Relaxed crystal structures

K2NaScBi2 (Ibam), relaxed in r2SCAN+rVV10:
{"group": "Ibam", "cell": {"a": 7.285, "b": 16.306, "c": 7.218}, "sites": [["Sc", "4a", 0, 0, 0.25], ["Na", "4b", 0.5, 0, 0.25], ["Bi", "8j", 0.2183, 0.1032, 0], ["K", "8j", 0.223, 0.3242, 0]]}

Cs2LiYBi2 (Ibam), relaxed in r2SCAN+rVV10:
{"group": "Ibam", "cell": {"a": 7.438, "b": 17.436, "c": 7.544}, "sites": [["Y", "4a", 0, 0, 0.25], ["Li", "4b", 0.5, 0, 0.25], ["Bi", "8j", 0.2474, 0.0911, 0], ["Cs", "8j", 0.2215, 0.3206, 0]]}

Cs2LiYBi2 (P42/nmc), relaxed in r2SCAN+rVV10:
{"group": "P4_2/nmc", "origin": 1, "cell": {"a": 5.163, "c": 17.878}, "sites": [["Y", "2a", 0, 0, 0], ["Li", "2b", 0, 0, 0.5], ["Bi", "4d", 0, 0.5, 0.0923], ["Cs", "4d", 0, 0.5, 0.3186]]}

Cs2LiYBi2 (Pmc21), relaxed in r2SCAN+rVV10:
{"group": "Pmc2_1", "cell": {"a": 5.115, "b": 10.062, "c": 9.981}, "sites": [["Y", "2a", 0, 0.8405, 0.15], ["Li", "2b", 0.5, 0.8397, 0.9284], ["Bi", "2a", 0, 0.0635, 0.3579], ["Bi", "2b", 0.5, 0.3305, 0.6619], ["Cs", "2a", 0, 0.5349, -0.1226], ["Cs", "2b", 0.5, 0.1938, 1.0463]]}
